Relaxed point defects in Ag2GeTe2S (Cmc21)

Each is one defect in a periodic cell, named by the atoms that it adds and removes. Nearby atoms may have rearranged, and its site needn't be the most stable one. Unless it was free, the lattice is the bulk crystal's, which may come from another functional.

Sb in place of one Te atom (Ag16Ge8S8SbTe15, charge -1), relaxed in r2SCAN+rVV10:
48
Lattice="0 -7.3516 6.824 0 -7.3516 -6.824 13.1022 0 0" pbc="T T T"
S 6.601 -6.331 -4.402
Sb 2.242 -6.033 -4.218
Te 8.688 -9.651 -4.102
Te 4.413 -9.65 -4.079
Te 10.995 -5.909 -4.064
Ag 11.248 -8.588 -3.474
Ag 4.651 -5.024 -3.511
Ge 0.138 -4.815 -3.484
Ag 1.838 -8.546 -3.385
Ge 6.553 -8.442 -3.412
Ag 8.42 -4.924 -3.388
S 13.079 -12.026 -1.021
S 6.531 -8.358 -0.998
S 13.097 -4.666 -0.984
S 6.537 -1.044 -0.96
Te 4.404 -5.075 -0.765
Te 4.428 -12.423 -0.711
Te 8.692 -12.424 -0.659
Te 2.142 -8.747 -0.669
Te 10.993 -8.725 -0.733
Te 8.704 -5.07 -0.672
Te 2.115 -1.358 -0.683
Te 10.98 -1.371 -0.704
Ag 8.423 -9.726 -0.079
Ge 6.55 -13.639 0.01
Ag 1.802 -13.372 -0.034
Ag 11.28 -13.425 0.034
Ge 0.004 -9.939 0.032
Ag 4.711 -9.762 0.038
Ge 6.54 -6.233 -0.004
Ag 1.835 -6.075 -0.025
Ag 11.301 -6.082 0.024
Ge 13.1 -2.6 0.026
Ag 4.655 -2.429 0
Ag 8.429 -2.393 -0.025
S 13.085 -10 2.408
S 6.548 -6.309 2.392
S 0.024 -2.613 2.416
Te 8.648 -9.64 2.675
Te 2.103 -5.961 2.72
Te 10.946 -5.984 2.744
Te 4.407 -9.685 2.776
Ag 11.204 -8.671 3.378
Ag 1.84 -8.633 3.408
Ge 6.53 -8.42 3.416
Ag 4.688 -4.964 3.38
Ag 8.394 -4.958 3.437
Ge 13.07 -4.735 3.399

Sb in place of one Te atom (Ag16Ge8S8SbTe15, charge +1), relaxed in r2SCAN+rVV10:
48
Lattice="0 -7.3516 6.824 0 -7.3516 -6.824 13.1022 0 0" pbc="T T T"
S 6.404 -6.435 -4.489
Sb 1.791 -6.24 -4.434
S 0.004 -9.945 -4.257
Te 4.465 -9.792 -4.175
Te 8.674 -9.661 -4.188
Te 11.936 -6.154 -4.141
Ge 6.532 -8.514 -3.45
Ag 8.077 -4.953 -3.421
Ag 4.786 -4.88 -3.428
Ag 2.053 -8.689 -3.349
Ag 11.097 -8.692 -3.319
Ge 0.508 -4.343 -3.147
S 6.503 -8.383 -1.058
S 13.06 -12.008 -0.983
Te 4.537 -12.313 -0.816
Te 4.323 -5.137 -0.752
Te 8.684 -5.079 -0.775
S 12.988 -4.55 -0.842
Te 8.684 -12.389 -0.675
Te 2.122 -8.672 -0.632
Te 10.918 -8.726 -0.606
Te 10.924 -1.316 -0.594
Te 2.145 -1.337 -0.456
Ag 2.036 -13.261 -0.286
Ge 6.529 -6.282 -0.086
Ag 4.774 -2.502 -0.077
Ag 8.352 -2.438 -0.095
Ge 6.56 -13.65 -0.043
Ge 13.091 -9.893 0.015
Ag 4.675 -9.699 0.03
Ag 8.31 -9.742 -0.043
Ag 1.664 -6.041 0.042
Ag 11.141 -13.342 0.051
Ag 11.225 -6.081 0.059
Ge 13.047 -2.49 0.196
S 6.622 -6.419 2.322
S 13.081 -9.804 2.463
Te 8.69 -9.73 2.676
Te 4.308 -9.61 2.736
Te 10.952 -5.953 2.772
Te 2.099 -5.931 2.754
Ag 4.758 -5.088 3.284
Ge 6.544 -8.514 3.351
Ag 8.378 -4.94 3.413
Ag 11.153 -8.619 3.505
Ge 13.075 -4.728 3.464
Ag 1.796 -8.525 3.669
S 6.525 -8.382 5.754

Sb in place of one Te atom (Ag16Ge8S8SbTe15, charge +2, atomic moments summing to 0.6 μB), loosely relaxed in r2SCAN+rVV10:
48
Lattice="0 -7.3516 6.824 0 -7.3516 -6.824 13.1022 0 0" pbc="T T T"
Sb 1.912 -6.652 -5.022
S 6.402 -6.41 -4.407
S 12.979 -10.004 -4.326
Te 12.339 -6.247 -4.256
Te 4.488 -9.8 -4.101
Te 8.66 -9.643 -4.116
Ag 1.967 -8.867 -3.399
Ag 11.095 -8.613 -3.36
Ge 6.537 -8.471 -3.361
Ag 4.793 -4.8 -3.399
Ag 7.891 -4.805 -3.254
Ge 0.987 -4.363 -3.227
Ag 1.924 -13.506 -1.023
S 12.996 -11.97 -1.015
S 6.486 -8.374 -0.969
S 13.002 -4.615 -0.957
Te 10.906 -8.707 -0.654
Te 2.098 -8.633 -0.727
Te 4.338 -5.09 -0.727
Te 8.666 -5.061 -0.683
Te 10.893 -1.333 -0.656
Te 8.686 -12.366 -0.613
Te 4.453 -12.295 -0.556
Te 2.132 -1.484 -0.395
Ge 6.564 -13.611 0.04
Ge 13.085 -9.839 0.038
Ag 8.353 -9.717 -0.032
Ge 6.513 -6.264 -0.005
Ag 11.25 -6.083 0.035
Ag 1.735 -6.009 -0.022
Ag 4.969 -2.528 0.043
Ag 8.323 -2.399 -0.014
Ag 11.133 -13.38 0.051
Ag 4.585 -9.591 0.09
Ge 12.935 -2.62 0.13
S 0.034 -9.859 2.397
S 6.524 -6.342 2.413
Te 8.621 -9.686 2.693
Te 10.865 -6.028 2.745
Te 2.042 -5.858 2.737
Te 4.255 -9.541 2.813
Ag 11.19 -8.694 3.441
Ge 6.502 -8.445 3.389
Ge 12.939 -4.746 3.437
Ag 8.348 -4.943 3.468
Ag 4.724 -5.052 3.556
Ag 1.738 -8.404 3.714
S 6.537 -8.316 5.786

Sb in place of one Te atom (Ag16Ge8S8SbTe15, charge +3), relaxed in r2SCAN+rVV10:
48
Lattice="0 -7.3516 6.824 0 -7.3516 -6.824 13.1022 0 0" pbc="T T T"
Sb 2.735 -6.94 -5.331
S 12.84 -9.996 -4.337
Te 0.126 -6.397 -4.318
S 6.371 -6.364 -4.349
Te 8.248 -9.83 -4.232
Te 4.191 -9.691 -3.955
Ag 4.754 -4.732 -3.355
Ag 10.697 -9.183 -3.342
Ag 1.688 -8.614 -3.341
Ge 6.358 -8.418 -3.271
Ag 7.837 -4.715 -3.167
Ge 1.259 -4.203 -3.135
S 12.948 -4.544 -1.103
S 0.078 -12 -0.98
S 6.514 -8.37 -0.885
Te 10.938 -8.665 -0.71
Te 2.077 -8.633 -0.675
Te 4.38 -5.03 -0.666
Te 4.575 -12.163 -0.554
Te 8.711 -5.138 -0.638
Te 2.112 -1.532 -0.57
Te 10.858 -1.266 -0.606
Te 8.862 -12.444 -0.412
Ag 1.717 -5.968 -0.274
Ag 8.337 -2.459 -0.193
Ag 8.432 -9.754 -0.053
Ge 6.634 -13.592 0.096
Ge 13.068 -9.87 0.062
Ge 6.526 -6.247 0.078
Ag 11.373 -6.078 0.079
Ge 12.881 -2.613 0.113
Ag 11.472 -13.432 0.194
Ag 4.56 -9.445 0.196
Ag 4.924 -2.472 0.217
S 13.001 -9.962 2.385
S 6.457 -6.251 2.508
Te 1.914 -5.787 2.526
Te 8.528 -9.606 2.713
Te 10.824 -6.006 2.751
Te 4.176 -9.478 2.883
Ge 6.421 -8.368 3.442
Ag 11.132 -8.662 3.476
Ag 1.548 -8.309 3.5
Ag 4.429 -5.122 3.54
Ge 12.885 -4.725 3.48
Ag 8.372 -5.024 3.71
Ag 2.261 -6.139 5.413
S 6.469 -8.287 5.851

One Te vacancy (Ag24Ge12S12Te23), relaxed in r2SCAN+rVV10:
71
Lattice="13.1022 0 0 0 0 13.648 -19.6534 -11.0274 -20.4719" pbc="T T T"
S -13.599 -9.96 -17.974
Te -6.449 -10.202 -17.799
S -6.453 -8.273 -14.731
Te -15.281 -8.654 -14.517
Te -10.934 -9.041 -14.337
Ge -13.222 -9.932 -13.668
Ag -4.669 -9.759 -13.725
Ag -7.826 -9.945 -13.458
S -6.308 -6.209 -11.257
S -13.371 -9.909 -11.22
Te -4.47 -9.747 -10.993
Te -10.971 -6.207 -10.955
Te -8.633 -9.46 -10.873
Te -2.158 -5.982 -10.939
Ge -6.438 -8.292 -10.251
Ag -11.463 -8.767 -9.973
Ag -15.261 -8.598 -10.022
S -6.046 -8.203 -7.952
S 0.038 -4.768 -7.859
Te -4.519 -4.7 -7.706
Te -8.744 -5.263 -7.542
Te -10.955 -9.08 -7.299
Te -2.347 -8.594 -7.237
Ag -7.078 -10.228 -6.919
Ag -11.345 -6.372 -6.855
Ge -6.456 -6.178 -6.915
Ag -2.086 -5.8 -6.906
Ge -13.282 -9.885 -6.725
Ag -17.319 -10.136 -5.867
S -6.376 -6.365 -4.594
S 0.046 -2.7 -4.448
Te 4.431 -2.419 -4.167
Te 2.106 -6.042 -4.116
Te -2.273 -5.702 -4.144
Ag -2.554 -8.469 -3.675
Ag -4.95 -4.491 -3.642
Ge -0.007 -4.782 -3.454
Ag -8.199 -5.067 -3.416
Ge -5.186 -8.073 -3.268
Ag -11.979 -8.423 -3.155
S 6.071 -0.855 -1.056
S 0.061 -4.804 -1.004
Te -4.49 -4.898 -0.857
Te -8.683 -5.245 -0.72
Te 2.153 -1.444 -0.659
Te -2.053 -1.435 -0.563
Ag -11.255 -6.364 -0.062
Ag -2.004 -5.989 -0.052
Ge -6.465 -6.285 0.008
Ge 0.056 -2.747 0.013
Ag 4.609 -2.646 0.045
Ag 7.7 -2.462 -0.019
S 0.159 -2.829 2.398
Te 8.73 -1.722 2.447
Te 4.49 -2.399 2.779
Ag -4.455 -4.379 3.171
Ag 2.135 -1.006 3.162
Ag -8.411 -5.143 3.372
Ge 0.053 -4.902 3.364
Ag -1.744 -1.568 3.473
Ge 6.497 -0.98 3.5
S 6.4 -1.035 5.889
Te 2.117 -1.389 5.978
Te -2.118 -1.395 6.16
Ge 0.04 -2.645 6.742
Ag 4.54 -2.583 6.723
Ag 8.318 -2.23 7.128
Te 8.751 -1.811 9.78
Ag 1.93 -1.373 10.248
Ge 6.402 -0.971 10.212
Ag -1.209 -0.896 10.502

One interstitial H atom (Ag16Ge8HS8Te16, charge +1), loosely relaxed in r2SCAN+rVV10:
49
Lattice="0 -7.3516 6.824 0 -7.3516 -6.824 13.1022 0 0" pbc="T T T"
S 6.592 -6.367 -4.366
Te 8.682 -9.694 -4.082
Te 2.148 -5.973 -4.081
Te 10.983 -6.002 -4.08
Te 4.401 -9.655 -4.048
Ag 11.248 -8.675 -3.465
Ag 4.744 -4.964 -3.46
Ag 1.819 -8.649 -3.403
Ge 6.562 -8.49 -3.366
Ag 8.438 -4.967 -3.374
Ge 0.002 -4.756 -3.406
S 13.093 -11.997 -1.043
S 6.541 -8.393 -0.954
S 13.096 -4.713 -1.003
S 6.55 -1.075 -0.982
Te 4.739 -12.281 -0.778
Te 8.77 -12.417 -0.667
Te 2.119 -8.722 -0.68
Te 10.968 -8.722 -0.731
Te 4.447 -5.061 -0.731
Te 8.691 -5.079 -0.652
Te 2.142 -1.418 -0.661
Te 10.961 -1.4 -0.698
Ag 1.9 -6.037 -0.078
Ag 11.34 -13.459 0.021
H 3.463 -13.165 -0.033
Ge 13.086 -9.921 0.011
Ag 8.439 -9.736 -0.024
Ge 6.558 -6.279 0.026
Ag 11.256 -6.086 -0.014
Ge 13.091 -2.619 -0.005
Ag 8.41 -2.421 0.008
Ge 6.751 -13.745 0.095
Ag 4.63 -9.636 0.103
Ag 4.717 -2.429 0.059
Ag 1.276 -13.686 0.203
S 13.094 -10.011 2.417
S 6.548 -6.341 2.437
S 0.007 -2.684 2.388
Te 8.685 -9.671 2.71
Te 2.081 -6.029 2.676
Te 10.963 -6.002 2.71
Te 4.385 -9.646 2.818
Ag 4.563 -5.011 3.262
Ag 11.235 -8.653 3.399
Ge 6.561 -8.462 3.404
Ag 8.419 -5.006 3.437
Ge 13.082 -4.782 3.385
Ag 1.798 -8.639 3.462

One interstitial H atom (Ag16Ge8HS8Te16, charge -1), loosely relaxed in r2SCAN+rVV10:
49
Lattice="0 -7.3516 6.824 0 -7.3516 -6.824 13.1022 0 0" pbc="T T T"
Te 4.455 -9.656 -4.211
Te 8.61 -9.655 -4.241
S 6.548 -6.249 -4.077
Te 2.104 -6.009 -4.132
Te 10.95 -5.999 -4.087
Ag 11.173 -8.709 -3.556
Ag 1.896 -8.694 -3.5
Ge 6.538 -8.431 -3.372
Ge 13.088 -4.791 -3.429
Ag 4.557 -4.918 -3.261
Ag 8.493 -4.885 -3.204
S 13.069 -12.077 -0.991
S 6.532 -8.478 -0.983
S 13.084 -4.696 -1.013
Te 4.397 -12.523 -0.839
Te 8.676 -12.508 -0.814
Te 2.062 -8.689 -0.756
Te 11.025 -8.695 -0.797
Te 10.891 -1.458 -0.651
Te 4.392 -5.084 -0.552
Te 2.195 -1.468 -0.61
Te 8.684 -5.084 -0.504
Ag 4.525 -9.838 -0.165
Ag 8.555 -9.81 -0.185
Ag 8.087 -2.38 -0.16
Ag 5.012 -2.397 -0.114
Ag 1.844 -13.46 -0.048
Ag 11.212 -13.465 0.004
Ge 13.089 -9.964 -0.006
Ge 6.533 -6.363 0.005
Ge 13.086 -2.58 -0.03
Ag 1.773 -6.081 0.055
Ag 11.318 -6.109 0.066
Ge 6.531 -12.58 0.57
H 6.516 -11.255 1.404
S 6.536 -6.512 2.345
S 13.097 -10.015 2.428
S 0 -2.704 2.388
Te 4.354 -9.704 2.596
Te 8.715 -9.696 2.576
Te 2.117 -6.027 2.779
Te 10.936 -6.002 2.784
Ag 4.776 -4.982 3.264
Ag 8.274 -4.967 3.293
Ge 6.537 -8.631 3.411
Ge 13.082 -4.799 3.418
Ag 1.87 -8.701 3.502
Ag 11.211 -8.684 3.452
S 6.528 -8.186 5.569

One interstitial H atom (Ag16Ge8HS8Te16, atomic moments summing to 0.7 μB), loosely relaxed in r2SCAN+rVV10:
49
Lattice="0 -7.3516 6.824 0 -7.3516 -6.824 13.1022 0 0" pbc="T T T"
Te 4.481 -9.595 -4.069
Te 8.617 -9.628 -4.086
Te 2.137 -5.998 -4.099
Te 10.992 -6.013 -4.106
S 6.594 -6.193 -3.996
Ag 1.871 -8.692 -3.471
Ag 11.218 -8.699 -3.525
Ge 0.001 -4.771 -3.425
Ge 6.565 -8.329 -3.25
Ag 4.606 -4.922 -3.283
Ag 8.572 -4.919 -3.201
S 13.076 -12.02 -1.025
S 13.084 -4.702 -1.024
S 6.563 -8.392 -0.893
Te 4.849 -12.32 -0.802
Te 10.99 -8.726 -0.783
Te 8.69 -12.465 -0.727
Te 2.095 -8.715 -0.736
Te 10.927 -1.406 -0.658
Te 4.394 -5.055 -0.566
Te 2.178 -1.454 -0.642
Te 8.707 -5.026 -0.488
H 3.424 -13.048 -0.198
Ag 8.486 -9.799 -0.098
Ag 11.241 -13.418 -0.027
Ge 13.087 -9.934 0.004
Ag 4.596 -9.695 -0.039
Ge 6.553 -6.263 0.047
Ag 1.797 -6.084 -0.007
Ag 11.299 -6.125 0.004
Ge 13.083 -2.6 -0.023
Ag 4.862 -2.383 0.044
Ag 8.256 -2.329 0.009
Ag 1.42 -13.648 0.124
Ge 6.758 -13.917 0.278
S 13.089 -10.008 2.422
S 6.544 -6.424 2.396
S 0.01 -2.694 2.375
Te 8.723 -9.721 2.617
Te 4.349 -9.7 2.668
Te 2.103 -6.032 2.732
Te 10.968 -6.009 2.727
Ag 4.623 -4.986 3.25
Ge 6.553 -8.591 3.281
Ag 11.219 -8.66 3.444
Ag 8.38 -4.985 3.368
Ge 13.088 -4.79 3.391
Ag 1.831 -8.666 3.476
S 6.526 -8.427 5.58

One interstitial P atom (Ag16Ge8PS8Te16, charge -1), loosely relaxed in r2SCAN+rVV10:
49
Lattice="0 -7.3516 6.824 0 -7.3516 -6.824 13.1022 0 0" pbc="T T T"
Te 2.269 -6.038 -4.719
S 6.574 -6.296 -4.388
S 13.078 -9.807 -4.171
Te 4.441 -9.614 -4.224
Te 8.662 -9.621 -4.174
Te 10.989 -5.878 -3.993
Ge 0.202 -4.846 -3.813
Ge 6.544 -8.415 -3.451
Ag 1.975 -8.409 -3.404
Ag 4.554 -5.099 -3.382
Ag 8.38 -4.849 -3.432
Ag 11.106 -8.523 -3.328
S 1.173 -4.807 -1.823
S 12.859 -11.939 -0.973
S 6.508 -8.365 -1.036
Te 1.895 -1.516 -0.853
Te 8.717 -12.455 -0.688
Te 4.511 -12.421 -0.749
Te 2.135 -8.695 -0.691
Te 8.56 -4.961 -0.7
Te 10.993 -1.452 -0.682
Ag 1.672 -13.506 -0.551
Te 10.766 -8.797 -0.626
Te 4.245 -5.209 -0.641
P 13.05 -5.01 -0.183
Ag 4.412 -2.451 -0.19
Ge 13.024 -9.822 -0.08
Ag 8.403 -2.264 -0.094
Ge 6.589 -13.639 0.02
Ag 4.714 -9.783 0.026
Ge 6.472 -6.25 -0.037
Ag 10.937 -6.153 -0.043
Ag 11.206 -13.542 0.113
Ag 8.146 -9.873 0.092
Ge 13.021 -2.748 0.296
Ag 1.806 -6.39 0.762
S 0.056 -9.989 2.233
S 6.637 -6.385 2.352
Te 4.419 -9.726 2.768
Te 8.739 -9.552 2.754
Te 10.975 -5.963 2.813
Ag 1.906 -8.441 3.098
Te 2.264 -5.663 3.304
Ag 11.461 -8.623 3.45
Ge 6.54 -8.458 3.431
Ag 8.389 -4.894 3.416
Ag 5.206 -4.721 3.477
Ge 13.027 -4.612 3.494
S 6.424 -8.398 5.839

One interstitial P atom (Ag16Ge8PS8Te16, charge -2, atomic moments summing to 0.7 μB), loosely relaxed in r2SCAN+rVV10:
49
Lattice="0 -7.3516 6.824 0 -7.3516 -6.824 13.1022 0 0" pbc="T T T"
Te 2.235 -6.102 -4.724
S 6.57 -6.299 -4.355
S 13.067 -9.826 -4.18
Te 4.404 -9.647 -4.087
Te 10.992 -5.902 -4.064
Te 8.698 -9.65 -4.002
Ge 0.188 -4.845 -3.845
Ag 8.416 -4.788 -3.572
Ag 4.504 -5.052 -3.501
Ge 6.54 -8.432 -3.437
Ag 1.911 -8.42 -3.331
Ag 11.185 -8.487 -3.232
S 1.147 -4.833 -1.848
S 6.52 -8.26 -1.088
S 12.897 -11.934 -0.979
Te 1.878 -1.502 -0.902
Te 4.559 -12.432 -0.75
Te 4.225 -5.146 -0.759
Te 8.622 -4.916 -0.847
Te 8.637 -12.509 -0.727
Te 11.001 -1.431 -0.704
Ag 1.752 -13.471 -0.578
Te 10.76 -8.804 -0.556
Te 2.178 -8.736 -0.646
S 6.437 -1.2 -0.616
Ge 6.488 -6.092 -0.158
P 13.048 -4.998 -0.185
Ge 13.035 -9.812 -0.07
Ag 11.161 -13.493 0.029
Ag 8.049 -9.908 0.042
Ag 10.929 -6.135 -0.003
Ag 4.3 -2.453 -0.041
Ge 6.563 -13.759 0.107
Ag 4.878 -9.797 0.059
Ag 8.524 -2.329 0.092
Ge 13.023 -2.725 0.271
Ag 1.879 -6.358 0.702
S 6.596 -6.342 2.114
S 0.063 -9.981 2.247
Te 8.654 -9.486 2.685
Te 4.511 -9.674 2.774
Te 10.95 -5.984 2.842
Ag 2.018 -8.472 3.026
Te 2.264 -5.683 3.276
Ag 11.302 -8.728 3.378
Ag 8.291 -4.985 3.359
Ag 5.226 -4.812 3.457
Ge 13.019 -4.636 3.48
Ge 6.542 -8.248 3.642

One interstitial P atom (Ag16Ge8PS8Te16, charge -3), relaxed in r2SCAN+rVV10:
49
Lattice="0 -7.3516 6.824 0 -7.3516 -6.824 13.1022 0 0" pbc="T T T"
Ge 7.224 -6.934 -6.075
P 4.868 -6.691 -6.038
S 0.021 -9.949 -4.352
Te 4.674 -9.795 -4.174
Te 1.955 -5.922 -4.203
Te 11.363 -5.866 -4.215
Te 8.733 -9.964 -3.883
Ag 2.157 -8.662 -3.795
Ag 4.642 -5.549 -3.777
S 7.054 -6.371 -3.671
Ag 11.164 -8.543 -3.643
Ge 6.719 -8.564 -3.135
Ag 9.139 -4.953 -2.98
Ge 0.095 -4.275 -3.035
S 12.919 -11.773 -1.11
Te 2.065 -8.455 -1.024
Te 4.119 -12.413 -0.853
Te 10.889 -8.446 -0.895
Te 4.407 -4.822 -0.938
S 6.482 -8.554 -0.845
Te 1.838 -1.344 -0.786
Te 10.915 -1.39 -0.652
Te 8.407 -12.389 -0.596
S 12.953 -4.878 -0.423
Te 8.466 -4.681 -0.352
Ge 13.046 -9.594 -0.204
Ag 1.533 -13.299 -0.084
Ag 11.004 -13.26 -0.148
Ag 4.332 -9.724 -0.117
Ge 6.419 -6.247 -0.135
Ag 4.49 -1.947 -0.125
Ag 8.58 -9.686 -0.012
Ag 2.112 -5.902 0.076
Ge 12.971 -2.727 0.129
Ag 10.792 -5.972 0.278
Ag 8.259 -1.919 0.29
S 0.036 -9.791 2.021
S 6.463 -6.669 2.18
Te 4.301 -10.031 2.595
Te 8.778 -9.791 2.7
Te 2.228 -5.862 2.827
Te 10.901 -6 3.03
Ge 6.462 -8.827 3.207
Ag 1.927 -8.601 3.222
Ag 11.373 -8.728 3.433
Ag 5.096 -5.064 3.431
Ge 13.089 -4.737 3.399
Ag 8.052 -5.287 3.531
S 6.465 -8.447 5.368

One interstitial B atom (Ag16BGe8S8Te16, charge +1), relaxed in r2SCAN+rVV10:
49
Lattice="0 -7.3516 6.824 0 -7.3516 -6.824 13.1022 0 0" pbc="T T T"
Te 4.778 -9.14 -4.662
Te 2.147 -5.936 -4.217
Te 11.054 -5.941 -4.056
S 6.745 -5.972 -3.997
Te 8.807 -9.558 -3.925
Ge 0.069 -4.696 -3.412
Ag 11.41 -8.582 -3.346
Ag 1.456 -8.36 -3.235
Ge 6.751 -8.16 -3.24
Ag 4.531 -4.919 -3.247
Ag 8.787 -4.604 -3.204
Ag 3.834 -3.035 -1.127
S 6.184 -1.939 -1.115
S 13.09 -4.665 -1.004
Te 4.668 -12.57 -0.936
S 13.08 -12.076 -0.914
S 6.665 -8.421 -0.948
Te 8.607 -12.716 -0.637
Te 2.133 -8.721 -0.645
Te 11.003 -8.747 -0.629
Te 4.182 -5.662 -0.582
Te 10.818 -1.424 -0.61
Te 1.943 -1.213 -0.61
Te 8.755 -5.002 -0.49
Ag 4.67 -9.925 -0.279
Ag 2.135 -13.119 -0.147
Ag 8.517 -10.026 -0.142
Ag 11.213 -13.451 0.032
Ge 6.59 -6.251 -0.004
Ge 12.987 -2.588 0.025
Ge 0.014 -9.984 0.066
Ag 11.325 -6.107 0.131
Ag 8.171 -2.342 0.294
Ag 1.308 -6.283 0.352
B 6.143 -1.074 0.446
Ge 6.543 -13.74 0.516
S 6.53 -6.295 2.379
S 0.058 -2.679 2.425
S 0.069 -9.926 2.48
Te 4.446 -9.698 2.527
Te 8.741 -9.454 2.577
Te 10.985 -5.925 2.853
Te 2.269 -5.809 2.879
Ag 4.847 -4.448 3.079
Ge 6.531 -8.439 3.307
Ag 2.02 -8.544 3.423
Ag 11.305 -8.605 3.523
Ag 8.336 -4.895 3.461
Ge 0.036 -4.737 3.506

One interstitial B atom (Ag16BGe8S8Te16, charge -1), loosely relaxed in r2SCAN+rVV10:
49
Lattice="0 -7.3516 6.824 0 -7.3516 -6.824 13.1022 0 0" pbc="T T T"
B 6.639 -7.755 -4.775
Te 8.354 -9.348 -4.615
Te 4.732 -9.005 -4.23
Te 2.147 -5.873 -4.167
Te 10.922 -5.881 -4.163
Ag 11.031 -8.662 -3.824
S 6.954 -6.287 -3.65
Ag 1.994 -8.57 -3.581
Ge 13.091 -4.706 -3.491
Ag 4.808 -4.987 -3.289
Ag 8.875 -4.404 -2.9
Ge 8.216 -7.61 -2.148
S 6.357 -1.467 -1.233
S 12.92 -4.782 -1.059
S 13.061 -12.148 -1.024
Te 10.858 -8.933 -0.974
Te 8.438 -12.764 -0.862
Te 2.036 -1.453 -0.909
Te 10.989 -1.408 -0.925
Te 4.45 -12.9 -0.847
Te 2.081 -8.81 -0.821
S 6.432 -8.488 -0.714
Te 4.218 -5.272 -0.639
Ag 8.517 -2.669 -0.578
Ag 4.535 -10.227 -0.276
Te 8.625 -5.432 -0.282
Ag 1.833 -13.507 -0.062
Ag 11.041 -13.425 -0.124
Ge 13.035 -10.019 -0.132
Ge 13.057 -2.664 -0.102
Ag 8.295 -10.191 0.02
Ge 6.493 -14.25 0.086
Ag 1.587 -6.209 0.063
Ag 4.377 -2.653 0.086
Ag 11.522 -6.551 0.242
Ge 6.285 -6.446 0.253
S 13.093 -9.924 2.262
S 0.048 -2.575 2.325
Te 4.42 -9.833 2.491
Te 8.736 -9.393 2.614
S 6.2 -6.331 2.561
Te 2.21 -5.777 2.737
Te 10.851 -5.618 2.735
Ag 2.014 -8.541 3.128
Ag 11.383 -8.293 3.157
Ge 6.433 -8.505 3.317
Ge 0.008 -4.68 3.377
Ag 4.705 -4.24 3.477
Ag 7.686 -4.287 3.56

One interstitial B atom (Ag16BGe8S8Te16, atomic moments summing to 0.7 μB), loosely relaxed in r2SCAN+rVV10:
49
Lattice="0 -7.3516 6.824 0 -7.3516 -6.824 13.1022 0 0" pbc="T T T"
Te 4.752 -9.132 -4.555
Te 2.138 -5.92 -4.245
S 6.787 -5.995 -4.056
Te 11.055 -5.894 -4.1
Te 8.852 -9.555 -3.839
Ag 4.605 -4.881 -3.421
Ge 0.076 -4.671 -3.43
Ag 11.453 -8.494 -3.282
Ag 8.766 -4.49 -3.315
Ag 1.431 -8.32 -3.198
Ge 6.771 -8.162 -3.213
Ag 3.781 -3.047 -1.432
S 13.055 -4.654 -1.003
Te 4.671 -12.584 -0.933
S 13.082 -12.064 -0.922
S 6.672 -8.367 -0.923
S 6.193 -2.194 -0.948
Te 4.159 -5.676 -0.757
Te 8.564 -12.74 -0.682
Te 10.999 -8.776 -0.582
Te 2.185 -8.705 -0.638
Te 8.793 -5.032 -0.632
Te 10.814 -1.433 -0.621
Te 1.996 -1.273 -0.462
Ag 2.109 -13.176 -0.213
Ag 4.755 -9.946 -0.182
Ag 8.446 -10.054 -0.105
Ge 6.568 -6.16 -0.06
Ag 11.197 -13.457 -0.021
Ge 0.058 -9.957 0.076
Ge 12.97 -2.584 0.05
Ag 11.342 -6.132 0.155
Ag 1.326 -6.234 0.32
Ag 8.181 -2.493 0.43
Ge 6.524 -13.85 0.476
B 6.109 -1.204 0.521
S 6.511 -6.144 2.224
S 0.104 -9.893 2.515
S 0.034 -2.665 2.452
Te 4.553 -9.56 2.583
Te 8.648 -9.321 2.556
Te 10.987 -5.979 2.875
Te 2.229 -5.881 2.868
Ag 4.751 -4.492 3.009
Ag 8.355 -4.93 3.4
Ag 11.217 -8.715 3.481
Ge 0.022 -4.736 3.507
Ag 2.09 -8.615 3.556
Ge 6.551 -8.165 3.637

One interstitial C atom (Ag16CGe8S8Te16, charge +2), loosely relaxed in r2SCAN+rVV10:
49
Lattice="0 -7.3516 6.824 0 -7.3516 -6.824 13.1022 0 0" pbc="T T T"
S 6.565 -6.399 -4.43
Te 4.522 -10.115 -4.076
Te 2.115 -6.026 -4.123
Te 10.825 -5.899 -3.933
Ag 4.721 -4.97 -3.5
Ge 13.073 -4.796 -3.445
Ag 1.601 -8.589 -3.264
Ag 11.591 -8.463 -3.321
Ge 6.467 -8.417 -3.303
Ag 8.137 -4.784 -3.205
S 6.662 -8.014 -1.177
S 0.048 -12.096 -1.001
S 0.004 -4.692 -1.046
S 6.676 -1.055 -0.977
Te 11.338 -1.197 -0.887
Te 4.291 -5.069 -0.79
Te 2.342 -8.901 -0.675
Te 10.978 -8.81 -0.689
Te 2.328 -1.361 -0.697
Ag 8.924 -2.392 -0.617
Te 8.798 -12.408 -0.465
Te 4.512 -12.282 -0.496
Te 8.639 -5.128 -0.533
Ag 8.195 -9.738 -0.288
Ag 1.805 -6.24 -0.214
Ag 1.952 -13.406 -0.051
Ge 6.617 -13.638 0.001
Ge 0.079 -9.982 -0.047
Ag 5.198 -9.611 -0.03
Ag 11.375 -6.155 0.02
Ge 0.169 -2.62 -0.015
Ag 4.768 -2.416 0.002
Ag 11.392 -13.391 0.234
Ge 6.372 -5.142 0.707
C 6.206 -3.37 1.567
Te 8.119 -2.6 2.16
S 0.011 -10.051 2.369
S 13.092 -2.746 2.374
Te 8.585 -9.646 2.531
Te 1.87 -6.206 2.548
Te 4.479 -9.66 2.624
Te 10.859 -5.966 2.704
S 6.453 -6.217 2.828
Ag 11.118 -8.681 3.158
Ag 1.947 -8.84 3.43
Ge 6.546 -8.414 3.446
Ge 13.018 -4.83 3.432
Ag 4.171 -5.512 3.718
Ag 8.489 -4.928 3.691
